Relaxed structures from a DFT study of atomic Rh adsorbed on Rh(211) precovered with 7.5 O per nm²

They can include metastable forms and reference structures, such as a clean host or a free molecule. Learned potentials proposed many of the starting structures, and made any amorphous part.

A slab (O8Rh73), relaxed in rev-vdW-DF2 with the first 36 atoms held:
81
Lattice="10.4379 0 0 -2.0876 10.227 0 0 0 22.5" pbc="T T F"
Rh 9.394 0.852 6
Rh 7.307 2.557 6
Rh 5.219 4.261 6
Rh 3.131 5.966 6
Rh 1.044 7.67 6
Rh -1.044 9.375 6
Rh 3.479 0 6.778
Rh 1.392 1.704 6.778
Rh -0.696 3.409 6.778
Rh 7.654 5.114 6.778
Rh 5.567 6.818 6.778
Rh 3.479 8.523 6.778
Rh 5.915 0.852 7.556
Rh 3.827 2.557 7.556
Rh 1.74 4.261 7.556
Rh -0.348 5.966 7.556
Rh 8.002 7.67 7.556
Rh 5.915 9.375 7.556
Rh 0 0 8.334
Rh 8.35 1.704 8.334
Rh 6.263 3.409 8.334
Rh 4.175 5.114 8.334
Rh 2.088 6.818 8.334
Rh 0 8.523 8.334
Rh 2.436 0.852 9.112
Rh 0.348 2.557 9.112
Rh 8.698 4.261 9.112
Rh 6.611 5.966 9.112
Rh 4.523 7.67 9.112
Rh 2.436 9.375 9.112
Rh 6.959 0 9.89
Rh 4.871 1.704 9.89
Rh 2.783 3.409 9.89
Rh 0.696 5.114 9.89
Rh -1.392 6.818 9.89
Rh 6.959 8.523 9.89
Rh 5.22 4.261 10.64
Rh 3.125 5.952 10.636
Rh 1.032 7.672 10.632
Rh -1.06 9.379 10.648
Rh 9.368 0.847 10.666
Rh 7.311 2.555 10.689
Rh 1.379 1.695 11.43
Rh 9.727 3.392 11.411
Rh 7.664 5.11 11.426
Rh 3.485 8.52 11.376
Rh 1.375 10.22 11.416
Rh 5.561 6.805 11.464
Rh 3.844 2.563 12.146
Rh 5.884 0.835 12.179
Rh 1.751 4.256 12.178
Rh -0.359 5.981 12.203
Rh 8.025 7.662 12.186
Rh 5.891 9.35 12.206
Rh 2.052 6.805 12.895
Rh 0.065 0.046 12.993
Rh 6.225 3.408 13.014
Rh 4.158 5.1 12.989
Rh -0.013 8.561 12.988
Rh 8.237 1.592 13.206
Rh 2.471 0.843 13.75
Rh 2.411 9.314 13.657
Rh 0.369 2.63 13.752
Rh 6.592 6.001 13.814
Rh 4.466 7.579 13.781
Rh 8.721 4.239 13.895
Rh 2.856 3.438 14.47
O 9.368 0.399 14.557
Rh 5.028 1.635 14.596
Rh 0.833 5.081 14.575
Rh -1.317 6.948 14.618
Rh 6.921 8.728 14.574
O 6.908 4.232 14.67
O 6.933 1.321 14.835
O -0.394 3.649 15.274
Rh 4.421 9.695 15.26
O 3.22 1.743 15.368
O 7.323 7.026 15.397
Rh 2.23 7.3 15.386
O 0.394 6.746 15.607
O 4.062 7.835 15.758

A slab (O8Rh73), relaxed in rev-vdW-DF2 with the first 36 atoms held:
81
Lattice="10.4379 0 0 -2.0876 10.227 0 0 0 22.5" pbc="T T F"
Rh 9.394 0.852 6
Rh 7.307 2.557 6
Rh 5.219 4.261 6
Rh 3.131 5.966 6
Rh 1.044 7.67 6
Rh -1.044 9.375 6
Rh 3.479 0 6.778
Rh 1.392 1.704 6.778
Rh -0.696 3.409 6.778
Rh 7.654 5.114 6.778
Rh 5.567 6.818 6.778
Rh 3.479 8.523 6.778
Rh 5.915 0.852 7.556
Rh 3.827 2.557 7.556
Rh 1.74 4.261 7.556
Rh -0.348 5.966 7.556
Rh 8.002 7.67 7.556
Rh 5.915 9.375 7.556
Rh 0 0 8.334
Rh 8.35 1.704 8.334
Rh 6.263 3.409 8.334
Rh 4.175 5.114 8.334
Rh 2.088 6.818 8.334
Rh 0 8.523 8.334
Rh 2.436 0.852 9.112
Rh 0.348 2.557 9.112
Rh 8.698 4.261 9.112
Rh 6.611 5.966 9.112
Rh 4.523 7.67 9.112
Rh 2.436 9.375 9.112
Rh 6.959 0 9.89
Rh 4.871 1.704 9.89
Rh 2.783 3.409 9.89
Rh 0.696 5.114 9.89
Rh -1.392 6.818 9.89
Rh 6.959 8.523 9.89
Rh 3.124 5.951 10.637
Rh 1.043 7.66 10.638
Rh -1.05 9.363 10.619
Rh 9.398 0.844 10.665
Rh 7.306 2.542 10.694
Rh 5.216 4.226 10.681
Rh 3.458 0.006 11.425
Rh 1.378 1.703 11.383
Rh 5.564 6.809 11.382
Rh 3.477 8.51 11.437
Rh 9.715 3.383 11.461
Rh 7.637 5.096 11.453
Rh 5.911 0.859 12.163
Rh 3.821 2.57 12.222
Rh 1.726 4.277 12.19
Rh -0.338 5.97 12.194
Rh 8.004 7.662 12.152
Rh 5.887 9.392 12.164
Rh 0.034 8.512 12.908
Rh 4.178 5.108 12.96
Rh 2.074 6.845 12.953
Rh -2.022 10.15 12.996
Rh 8.418 1.678 13.123
Rh 6.297 3.472 13.075
Rh 2.441 0.87 13.726
Rh 2.365 9.351 13.728
Rh 0.344 2.534 13.755
Rh 8.714 4.303 13.756
Rh 6.616 6.048 13.758
Rh 4.449 7.65 13.781
Rh 4.843 1.712 14.622
Rh 0.689 5.234 14.638
Rh -1.346 7.076 14.633
Rh 6.833 8.636 14.589
Rh 4.691 10.221 14.642
Rh 2.699 3.395 14.657
O -1.666 9.008 14.746
O 8.58 0.537 14.842
O 5.61 3.395 14.891
Rh 3.109 5.93 15.14
O 1.535 1.841 15.186
O 5.721 7.096 15.223
O 9.283 5.279 15.361
O 2.894 10.151 15.449
O 1.979 4.623 16.053

A slab (O8Rh73), relaxed in rev-vdW-DF2 with the first 36 atoms held:
81
Lattice="10.4379 0 0 -2.0876 10.227 0 0 0 22.5" pbc="T T F"
Rh 9.394 0.852 6
Rh 7.307 2.557 6
Rh 5.219 4.261 6
Rh 3.131 5.966 6
Rh 1.044 7.67 6
Rh -1.044 9.375 6
Rh 3.479 0 6.778
Rh 1.392 1.704 6.778
Rh -0.696 3.409 6.778
Rh 7.654 5.114 6.778
Rh 5.567 6.818 6.778
Rh 3.479 8.523 6.778
Rh 5.915 0.852 7.556
Rh 3.827 2.557 7.556
Rh 1.74 4.261 7.556
Rh -0.348 5.966 7.556
Rh 8.002 7.67 7.556
Rh 5.915 9.375 7.556
Rh 0 0 8.334
Rh 8.35 1.704 8.334
Rh 6.263 3.409 8.334
Rh 4.175 5.114 8.334
Rh 2.088 6.818 8.334
Rh 0 8.523 8.334
Rh 2.436 0.852 9.112
Rh 0.348 2.557 9.112
Rh 8.698 4.261 9.112
Rh 6.611 5.966 9.112
Rh 4.523 7.67 9.112
Rh 2.436 9.375 9.112
Rh 6.959 0 9.89
Rh 4.871 1.704 9.89
Rh 2.783 3.409 9.89
Rh 0.696 5.114 9.89
Rh -1.392 6.818 9.89
Rh 6.959 8.523 9.89
Rh 9.383 0.865 10.624
Rh 3.109 5.963 10.632
Rh 7.283 2.569 10.669
Rh 5.203 4.245 10.66
Rh 1.011 7.681 10.681
Rh -1.071 9.373 10.671
Rh 1.389 1.695 11.386
Rh -0.693 3.402 11.434
Rh 5.569 6.811 11.38
Rh 3.477 8.509 11.439
Rh 7.631 5.089 11.457
Rh 1.365 10.204 11.466
Rh 5.93 0.85 12.168
Rh 3.831 2.551 12.195
Rh 1.744 4.267 12.183
Rh -0.322 5.958 12.193
Rh 8.02 7.643 12.154
Rh 5.913 9.382 12.155
Rh 4.152 5.151 12.926
Rh 10.354 0.058 12.998
Rh 8.334 1.76 12.951
Rh 2.073 6.862 12.965
Rh 6.214 3.443 13.102
Rh -0.048 8.583 13.11
Rh 2.47 0.871 13.743
Rh 8.719 4.217 13.732
Rh 6.643 5.973 13.733
Rh 0.388 2.554 13.753
Rh 4.552 7.635 13.79
Rh 2.449 9.323 13.755
Rh 7.17 0.015 14.601
Rh 5.038 1.587 14.646
Rh 7.11 8.435 14.598
O 9.114 0.205 14.734
Rh 2.975 3.371 14.704
Rh 0.762 5.07 14.657
Rh -1.298 6.679 14.671
O -1.2 8.562 14.834
O 5.087 3.47 14.856
Rh 3.109 5.995 15.142
O 1.625 1.933 15.169
O 5.834 7.024 15.226
O 9.345 4.907 15.448
O 3.274 10.047 15.387
O 2.082 4.625 16.064

A slab (O8Rh73), relaxed in rev-vdW-DF2 with the first 36 atoms held:
81
Lattice="10.4379 0 0 -2.0876 10.227 0 0 0 22.5" pbc="T T F"
Rh 9.394 0.852 6
Rh 7.307 2.557 6
Rh 5.219 4.261 6
Rh 3.131 5.966 6
Rh 1.044 7.67 6
Rh -1.044 9.375 6
Rh 3.479 0 6.778
Rh 1.392 1.704 6.778
Rh -0.696 3.409 6.778
Rh 7.654 5.114 6.778
Rh 5.567 6.818 6.778
Rh 3.479 8.523 6.778
Rh 5.915 0.852 7.556
Rh 3.827 2.557 7.556
Rh 1.74 4.261 7.556
Rh -0.348 5.966 7.556
Rh 8.002 7.67 7.556
Rh 5.915 9.375 7.556
Rh 0 0 8.334
Rh 8.35 1.704 8.334
Rh 6.263 3.409 8.334
Rh 4.175 5.114 8.334
Rh 2.088 6.818 8.334
Rh 0 8.523 8.334
Rh 2.436 0.852 9.112
Rh 0.348 2.557 9.112
Rh 8.698 4.261 9.112
Rh 6.611 5.966 9.112
Rh 4.523 7.67 9.112
Rh 2.436 9.375 9.112
Rh 6.959 0 9.89
Rh 4.871 1.704 9.89
Rh 2.783 3.409 9.89
Rh 0.696 5.114 9.89
Rh -1.392 6.818 9.89
Rh 6.959 8.523 9.89
Rh 7.303 2.566 10.63
Rh 3.118 5.946 10.645
Rh 1.026 7.664 10.633
Rh 9.362 0.83 10.707
Rh 5.197 4.269 10.663
Rh -1.072 9.374 10.672
Rh 1.364 1.692 11.44
Rh 9.722 3.385 11.406
Rh 7.656 5.107 11.433
Rh 3.491 8.519 11.355
Rh 1.361 10.222 11.386
Rh 5.537 6.784 11.454
Rh 5.915 0.854 12.177
Rh 3.841 2.545 12.171
Rh 1.741 4.254 12.176
Rh -0.352 5.969 12.176
Rh 8.024 7.659 12.178
Rh 5.902 9.344 12.231
Rh 6.254 3.456 12.943
Rh 2.057 6.853 12.903
Rh -0.011 8.522 13.05
Rh 0.005 0.074 13.061
Rh 8.254 1.738 13.073
Rh 4.111 5.115 13.112
Rh 2.404 9.406 13.578
Rh 2.435 0.808 13.731
Rh 4.543 7.624 13.699
Rh 0.376 2.596 13.768
Rh 8.705 4.26 13.773
Rh 6.626 5.917 13.752
Rh 5.171 1.748 14.606
Rh 0.887 5.109 14.605
Rh -1.351 6.801 14.589
Rh 6.977 8.492 14.618
Rh 2.983 3.263 14.652
O 7.146 1.565 14.791
Rh 4.639 9.886 14.774
O 2.996 5.135 14.867
O 7.752 10.169 14.892
O -0.455 3.704 15.181
O 3.339 1.496 15.348
Rh 1.822 7.755 15.342
O 7.25 6.749 15.429
O 3.754 8.201 15.479
O 0.243 6.751 15.734

A slab (O8Rh72), relaxed in rev-vdW-DF2 with the first 36 atoms held:
80
Lattice="10.4379 0 0 -2.0876 10.227 0 0 0 22.5" pbc="T T F"
Rh 9.394 0.852 6
Rh 7.307 2.557 6
Rh 5.219 4.261 6
Rh 3.131 5.966 6
Rh 1.044 7.67 6
Rh -1.044 9.375 6
Rh 3.479 0 6.778
Rh 1.392 1.704 6.778
Rh -0.696 3.409 6.778
Rh 7.654 5.114 6.778
Rh 5.567 6.818 6.778
Rh 3.479 8.523 6.778
Rh 5.915 0.852 7.556
Rh 3.827 2.557 7.556
Rh 1.74 4.261 7.556
Rh -0.348 5.966 7.556
Rh 8.002 7.67 7.556
Rh 5.915 9.375 7.556
Rh 0 0 8.334
Rh 8.35 1.704 8.334
Rh 6.263 3.409 8.334
Rh 4.175 5.114 8.334
Rh 2.088 6.818 8.334
Rh 0 8.523 8.334
Rh 2.436 0.852 9.112
Rh 0.348 2.557 9.112
Rh 8.698 4.261 9.112
Rh 6.611 5.966 9.112
Rh 4.523 7.67 9.112
Rh 2.436 9.375 9.112
Rh 6.959 0 9.89
Rh 4.871 1.704 9.89
Rh 2.783 3.409 9.89
Rh 0.696 5.114 9.89
Rh -1.392 6.818 9.89
Rh 6.959 8.523 9.89
Rh 5.216 4.242 10.629
Rh 1.051 7.659 10.626
Rh -1.05 9.359 10.623
Rh 9.389 0.829 10.678
Rh 7.316 2.543 10.695
Rh 3.131 5.94 10.674
Rh 3.464 0.002 11.417
Rh 1.376 1.692 11.389
Rh 7.635 5.108 11.442
Rh 5.554 6.807 11.39
Rh 3.474 8.506 11.431
Rh 9.725 3.382 11.461
Rh 5.909 0.862 12.159
Rh 3.814 2.555 12.165
Rh 1.719 4.291 12.178
Rh -0.33 5.973 12.204
Rh 8.006 7.663 12.153
Rh 5.878 9.383 12.166
Rh 0.048 8.505 12.9
Rh 6.295 3.426 13.015
Rh 4.201 5.058 13.014
Rh 2.092 6.829 12.981
Rh -2.012 10.155 13.005
Rh 8.409 1.672 13.138
Rh 2.42 0.868 13.736
Rh 8.665 4.259 13.736
Rh 2.372 9.348 13.711
Rh 0.353 2.575 13.76
Rh 6.627 6.057 13.759
Rh 4.462 7.643 13.751
Rh 6.782 0.066 14.635
Rh 4.846 1.806 14.586
Rh 2.749 3.399 14.61
O 4.861 3.791 14.619
Rh -1.326 7.133 14.628
Rh 6.818 8.645 14.607
Rh 0.714 5.296 14.674
O -1.69 9.048 14.761
O 8.603 0.516 14.86
O 1.539 1.927 15.197
O 5.702 7.114 15.193
O 9.305 5.304 15.275
O 4.98 0.006 15.389
O 2.325 5.056 15.518
